Relaxed surfaces of Ca6Si2O (P21/c)

Miller indices refer to the conventional cell with roughly a = 6.8 Å, b = 7.0 Å, c = 11.8 Å, beta = 125.0°. A slab's termination, or an adsorbate's site, needn't be the most stable one. Unless it was free, the lattice is the bulk crystal's, which may come from another functional.

A (12-1) slab (96 Ca, 16 O and 32 Si atoms), relaxed in r2SCAN+rVV10 with the first 60 atoms held:
144
Lattice="15.1321 0 0 -0.0128 19.1557 0 0 0 27.1983" pbc="T T F"
Ca 10.954 4.468 11.505
Ca 10.948 14.046 11.505
Ca 10.997 0.327 11.611
Ca 10.991 9.905 11.611
Ca 3.919 0.318 11.771
Ca 3.806 4.459 11.802
Ca 3.912 9.896 11.771
Ca 3.8 14.037 11.802
Ca 1.12 2.443 11.944
Ca 1.114 12.021 11.944
Si 9.099 7.184 11.969
Si 9.092 16.762 11.969
O 1.473 4.787 12.206
O 1.467 14.365 12.206
Si 8.98 2.391 12.444
Si 8.974 11.969 12.444
Ca 1.826 7.132 12.469
Ca 1.82 16.71 12.469
Ca 14.272 5.116 12.611
Ca 14.16 9.257 12.642
Ca 14.266 14.694 12.611
Ca 14.154 18.835 12.642
Ca 7.082 9.248 12.801
Ca 7.075 18.825 12.801
Ca 7.124 5.107 12.908
Ca 7.118 14.684 12.908
Si 4.641 7.179 13.539
Si 4.635 16.757 13.539
Ca 11.63 7.231 13.599
Ca 11.624 16.809 13.599
O 12.05 9.576 13.729
O 12.044 19.154 13.729
Ca 12.477 2.342 13.858
Si 4.334 2.394 13.919
Ca 12.471 11.92 13.858
Si 4.328 11.972 13.919
Ca 1.851 4.467 14.549
Ca 1.844 14.045 14.549
Ca 1.894 0.326 14.656
Ca 1.887 9.904 14.656
Ca 9.947 0.317 14.816
Ca 9.835 4.458 14.847
Ca 9.941 9.895 14.816
Ca 9.828 14.036 14.847
Ca 7.149 2.442 14.988
Si -0.005 7.183 15.013
Ca 7.142 12.02 14.988
Si -0.011 16.761 15.013
O 7.502 4.786 15.251
O 7.495 14.364 15.251
Si 15.009 2.39 15.488
Ca 7.855 7.131 15.514
Si 15.002 11.968 15.488
Ca 7.848 16.709 15.514
Ca 5.169 5.115 15.655
Ca 5.056 9.256 15.686
Ca 5.162 14.693 15.655
Ca 5.05 18.834 15.686
Ca 13.11 9.247 15.846
Ca 13.104 18.824 15.846
Ca 0.857 2.03 7.453
Ca 0.856 11.911 7.543
Ca 0.45 17.011 7.479
O 0.131 0.013 7.858
O 0.038 10.056 7.94
Si 7.2 2.51 8.122
Si 7.228 12.11 8.128
Ca 4.722 4.393 8.241
Ca 4.736 13.963 8.224
Ca 4.842 0.443 8.449
Ca 10.182 2.551 8.415
Ca 4.902 9.992 8.501
Ca 10.18 12.188 8.516
Ca 13.246 0.318 8.758
Ca 13.265 9.861 8.793
Ca 12.952 4.485 8.863
Ca 12.985 14.157 8.869
Si 3.123 16.764 9.14
O 10.637 4.734 9.213
O 10.639 14.373 9.226
Si 3.377 6.991 9.337
Ca 1.261 8.996 9.347
Ca 8.294 4.886 9.481
Ca 10.869 7.063 9.469
Ca 8.266 14.554 9.472
Ca 10.885 16.673 9.462
Ca 8.097 0.001 9.558
Si 2.938 2.393 9.583
Ca 8.135 9.652 9.584
Si 3.021 11.971 9.628
Ca 1.214 5.091 9.765
Ca 1.227 14.607 9.842
Ca 1.224 18.92 9.829
Si 13.759 16.763 10.379
Si 13.638 7.126 10.5
Ca 5.581 16.851 10.641
O 6.03 0.009 10.692
Ca 5.767 7.277 10.724
O 6.066 9.61 10.708
Ca 6.313 2.352 10.904
Ca 6.295 11.966 10.896
Si 13.41 2.401 10.964
Si 13.351 12.065 10.968
Ca 13.144 5.293 15.993
Ca 13.149 14.857 15.98
Ca 2.694 7.201 16.543
Si 10.705 7.183 16.494
Si 10.698 16.747 16.501
Ca 2.711 16.79 16.544
Ca 3.208 2.294 16.748
Ca 3.212 11.875 16.75
O 2.87 19.123 16.744
O 2.907 9.538 16.754
Si 10.378 2.355 17.08
Si 10.375 12 17.09
Ca 7.763 4.338 17.685
Ca 7.676 14.148 17.7
Ca 0.809 9.445 17.846
Si 5.932 16.788 17.774
Ca 0.792 19.019 17.838
Ca 7.62 0.299 17.929
Ca 13.243 2.553 17.944
Ca 0.68 4.74 17.89
Si 6.003 7.19 17.881
Ca 7.719 10.161 17.91
Ca 13.244 12.12 17.948
Ca 0.676 14.333 17.884
Si 5.651 2.423 18.119
Si 5.631 12.105 18.139
O 13.446 4.869 18.277
O 13.45 14.441 18.27
Ca 11.13 5.091 18.578
Ca 11.007 9.269 18.627
Ca 11.184 14.681 18.552
Ca 11.05 18.816 18.592
Ca 4.095 9.175 18.981
Ca 4.069 18.739 18.971
Ca 4.223 5.136 19.18
Ca 4.23 14.796 19.199
Ca 13.961 6.96 19.26
Si 1.775 7.058 19.349
Ca 13.967 16.523 19.315
Si 1.76 16.637 19.349
Ca 8.03 7.162 19.949

A (21-1) slab (48 Ca, 8 O and 16 Si atoms), relaxed in r2SCAN+rVV10 with the first 29 atoms held:
72
Lattice="11.7588 0 0 -3.8399 13.0015 0 0 0 26.2261" pbc="T T F"
Ca 9.897 4.946 10.816
Ca 7.89 11.342 10.88
O 0.004 3.506 11.183
O -1.916 10.006 11.183
Ca 1.87 2.066 11.549
Ca 0.037 8.67 11.486
Ca 1.38 5.408 11.657
Ca 4.516 11.919 11.748
Si 6.051 8.96 11.757
Si 7.693 2.126 11.96
Ca 6.739 6.031 11.969
Ca -0.828 11.813 12.308
Ca 4.797 3.452 12.944
Si 0.116 0.138 13.292
Ca 8.989 9.234 13.282
Ca -0.547 3.346 13.504
Si 9.677 6.305 13.495
Ca 2.59 9.857 13.595
Ca 5.939 0.198 13.703
Ca 3.933 6.594 13.766
O 5.886 5.258 14.069
O 3.966 11.759 14.069
Ca 7.838 3.922 14.372
Ca 5.832 10.319 14.435
Ca 9.181 0.66 14.543
Si 2.094 4.212 14.644
Ca 0.559 7.171 14.635
Si -0.104 10.379 14.846
Ca 2.782 1.283 14.856
Ca 9.728 5.89 7.406
Ca 7.618 12.832 7.471
Ca 3.915 2.519 7.908
Si 7.787 9.808 7.914
Ca 7.712 0.793 8.027
Si 9.618 3.006 8.027
Ca 2.839 6.191 7.978
Ca 1.874 9.294 8.16
O 3.847 8.234 8.418
O 5.858 1.824 8.512
Ca 5.994 7.253 8.516
Ca 0.559 3.558 8.811
Ca 5.091 10.242 8.839
Ca -1.27 10.812 8.929
Si 1.951 0.642 9.137
Si 0.201 6.922 9.122
Ca 6.909 3.637 9.343
Ca 8.792 8.229 10.08
Ca 5.132 0.763 10.331
Si 4.115 4.871 10.309
Ca 10.354 1.623 10.602
Si 1.934 10.859 10.629
Ca 3.429 7.995 10.698
Ca 6.945 7.052 15.286
Ca -3.083 11.773 15.96
Ca 5.079 4.381 16.119
Si 5.613 1.458 16.292
Si 4.06 8.163 16.413
Ca -1.395 5.164 16.507
Ca 3.386 11.722 16.477
Ca 0.052 1.751 16.839
Ca -1.876 8.343 16.78
O 2.066 0.628 16.924
O 0.085 7.015 16.872
Ca 1.929 5.626 17.22
Ca -0.052 12.147 17.211
Si 6.01 12.608 17.228
Ca 1.337 8.869 17.425
Si 7.668 5.327 17.49
Ca 8.066 2.272 17.77
Ca 6.245 9.853 17.901
Ca 3.294 2.23 18.076
Ca 5.292 6.391 18.752

A (21-1) slab (48 Ca, 8 O and 16 Si atoms), relaxed in r2SCAN+rVV10 with the first 29 atoms held:
72
Lattice="11.7588 0 0 -3.8399 13.0015 0 0 0 26.2261" pbc="T T F"
Ca 9.897 4.946 10.816
Ca 7.89 11.342 10.88
O 0.004 3.506 11.183
O -1.916 10.006 11.183
Ca 1.87 2.066 11.549
Ca 0.037 8.67 11.486
Ca 1.38 5.408 11.657
Ca 4.516 11.919 11.748
Si 6.051 8.96 11.757
Si 7.693 2.126 11.96
Ca 6.739 6.031 11.969
Ca -0.828 11.813 12.308
Ca 4.797 3.452 12.944
Si 0.116 0.138 13.292
Ca 8.989 9.234 13.282
Ca -0.547 3.346 13.504
Si 9.677 6.305 13.495
Ca 2.59 9.857 13.595
Ca 5.939 0.198 13.703
Ca 3.933 6.594 13.766
O 5.886 5.258 14.069
O 3.966 11.759 14.069
Ca 7.838 3.922 14.372
Ca 5.832 10.319 14.435
Ca 9.181 0.66 14.543
Si 2.094 4.212 14.644
Ca 0.559 7.171 14.635
Si -0.104 10.379 14.846
Ca 2.782 1.283 14.856
Ca 9.735 5.829 7.393
Ca 7.616 12.887 7.468
Ca 7.675 0.788 7.908
Ca 3.917 2.534 7.895
Si 7.763 9.864 7.934
Si 9.643 2.946 8
Ca 2.835 6.191 7.977
Ca 1.862 9.295 8.154
O 3.839 8.236 8.421
O 5.862 1.827 8.488
Ca 5.986 7.263 8.524
Ca 0.569 3.559 8.814
Ca 5.057 10.253 8.827
Ca -1.269 10.83 8.926
Si 1.965 0.653 9.136
Si 0.183 6.919 9.116
Ca 6.925 3.621 9.336
Ca 8.802 8.234 10.061
Ca 5.149 0.76 10.312
Si 4.116 4.875 10.316
Ca 10.351 1.625 10.604
Si 1.932 10.853 10.637
Ca 3.428 7.995 10.699
Ca 6.94 7.053 15.279
Ca -3.085 11.768 15.961
Ca 5.087 4.385 16.124
Si 5.61 1.458 16.291
Si 4.047 8.174 16.4
Ca -1.376 5.142 16.512
Ca 3.39 11.718 16.47
Ca 0.051 1.747 16.848
Ca -1.898 8.308 16.78
O 2.067 0.627 16.922
O 0.082 7.013 16.872
Ca 1.932 5.626 17.232
Ca -0.048 12.164 17.203
Si 6.009 12.602 17.227
Ca 1.326 8.872 17.403
Si 7.685 5.338 17.48
Ca 8.068 2.277 17.766
Ca 6.228 9.849 17.91
Ca 3.276 2.252 18.075
Ca 5.305 6.389 18.757

A (12-1) slab (96 Ca, 16 O and 32 Si atoms), relaxed in r2SCAN+rVV10 with the first 62 atoms held:
144
Lattice="15.1321 0 0 -0.0128 19.1557 0 0 0 27.1983" pbc="T T F"
Ca 10.954 4.468 11.375
Ca 10.948 14.046 11.375
Ca 10.997 0.327 11.482
Ca 10.991 9.905 11.482
Ca 3.919 0.318 11.642
Ca 3.912 9.896 11.642
Ca 3.806 4.459 11.673
Ca 3.8 14.037 11.673
Ca 1.12 2.443 11.814
Si 9.099 7.184 11.839
Ca 1.114 12.021 11.814
Si 9.092 16.762 11.839
O 1.473 4.787 12.077
O 1.467 14.365 12.077
Si 8.98 2.391 12.314
Ca 1.826 7.132 12.339
Si 8.974 11.969 12.314
Ca 1.82 16.71 12.339
Ca 14.272 5.116 12.481
Ca 14.16 9.257 12.512
Ca 14.266 14.694 12.481
Ca 14.154 18.835 12.512
Ca 7.082 9.248 12.672
Ca 7.075 18.825 12.672
Ca 7.124 5.107 12.778
Ca 7.118 14.684 12.778
Si 4.641 7.179 13.409
Si 4.635 16.757 13.409
Ca 11.63 7.231 13.47
Ca 11.624 16.809 13.47
O 12.05 9.576 13.599
O 12.044 19.154 13.599
Ca 12.477 2.342 13.729
Ca 12.471 11.92 13.729
Si 4.334 2.394 13.789
Si 4.328 11.972 13.789
Ca 1.851 4.467 14.42
Ca 1.844 14.045 14.42
Ca 1.894 0.326 14.526
Ca 1.887 9.904 14.526
Ca 9.947 0.317 14.686
Ca 9.835 4.458 14.717
Ca 9.941 9.895 14.686
Ca 9.828 14.036 14.717
Ca 7.149 2.442 14.859
Si -0.005 7.183 14.884
Ca 7.142 12.02 14.859
Si -0.011 16.761 14.884
O 7.502 4.786 15.121
O 7.495 14.364 15.121
Si 15.009 2.39 15.359
Ca 7.855 7.131 15.384
Si 15.002 11.968 15.359
Ca 7.848 16.709 15.384
Ca 5.169 5.115 15.526
Ca 5.162 14.693 15.526
Ca 5.056 9.256 15.557
Ca 5.05 18.834 15.557
Ca 13.11 9.247 15.717
Ca 13.104 18.824 15.717
Ca 13.153 5.106 15.823
Ca 13.146 14.683 15.823
Ca 0.964 11.991 7.317
Ca 0.862 2.245 7.442
O 0.045 0.404 7.819
Si 7.231 2.534 8.001
Si 7.207 12.093 8
Ca 4.755 4.412 8.127
Ca 4.728 13.957 8.121
Ca 10.208 2.604 8.32
Ca 4.904 0.424 8.37
Ca 4.869 9.965 8.357
Ca 10.16 12.148 8.355
Ca 13.251 0.302 8.637
Ca 13.126 9.901 8.722
Ca 12.955 4.586 8.751
Ca 12.953 14.108 8.768
O 10.645 4.79 9.087
O 10.637 14.334 9.077
Si 3.335 7.088 9.218
Si 3.373 16.549 9.209
Ca 1.228 18.519 9.25
Ca 8.293 4.931 9.349
Ca 8.279 14.505 9.338
Ca 10.857 16.659 9.344
Ca 10.856 7.1 9.351
Ca 1.261 9.048 9.436
Si 2.938 11.927 9.442
Ca 8.144 0.08 9.453
Si 3.016 2.403 9.488
Ca 8.124 9.623 9.452
Ca 1.226 5.139 9.66
Ca 1.199 14.705 9.673
Si 13.689 7.21 10.305
Si 13.634 16.712 10.367
O 6.066 0.034 10.577
Ca 5.754 7.277 10.593
O 6.06 9.607 10.583
Ca 5.76 16.854 10.594
Ca 6.307 2.378 10.779
Si 13.352 2.498 10.833
Ca 6.316 11.941 10.784
Si 13.368 12.007 10.828
Si 10.755 7.076 16.365
Ca 2.669 7.196 16.419
Si 10.727 16.722 16.37
Ca 2.646 16.788 16.414
Ca 3.221 2.297 16.605
O 2.909 9.54 16.621
Ca 3.202 11.875 16.604
O 2.902 19.122 16.615
Si 10.46 12.018 16.831
Si 10.419 2.364 16.893
Ca 7.749 4.434 17.539
Ca 7.763 14.024 17.525
Si 5.959 7.17 17.71
Ca 0.831 9.494 17.746
Ca 0.839 19.107 17.746
Ca 7.714 0.525 17.763
Ca 13.251 2.473 17.848
Ca 0.683 4.643 17.849
Si 6.025 16.802 17.756
Ca 7.734 10.211 17.949
Ca 13.238 12.071 17.854
Ca 0.683 14.225 17.861
Si 5.64 2.486 17.98
Si 5.59 12.181 17.989
O 13.462 4.784 18.111
O 13.457 14.396 18.121
Ca 11.152 4.988 18.448
Ca 11.141 14.621 18.43
Ca 10.969 18.829 18.476
Ca 10.856 9.272 18.561
Ca 4.071 9.15 18.829
Ca 13.935 16.582 18.843
Ca 4.094 18.764 18.842
Ca 13.899 6.969 18.878
Ca 4.22 5.162 19.071
Ca 4.234 14.772 19.077
Si 1.745 7.039 19.198
Si 1.755 16.636 19.199
O 8.93 9.17 19.379
Ca 8.114 7.328 19.757
Ca 7.998 16.739 19.881
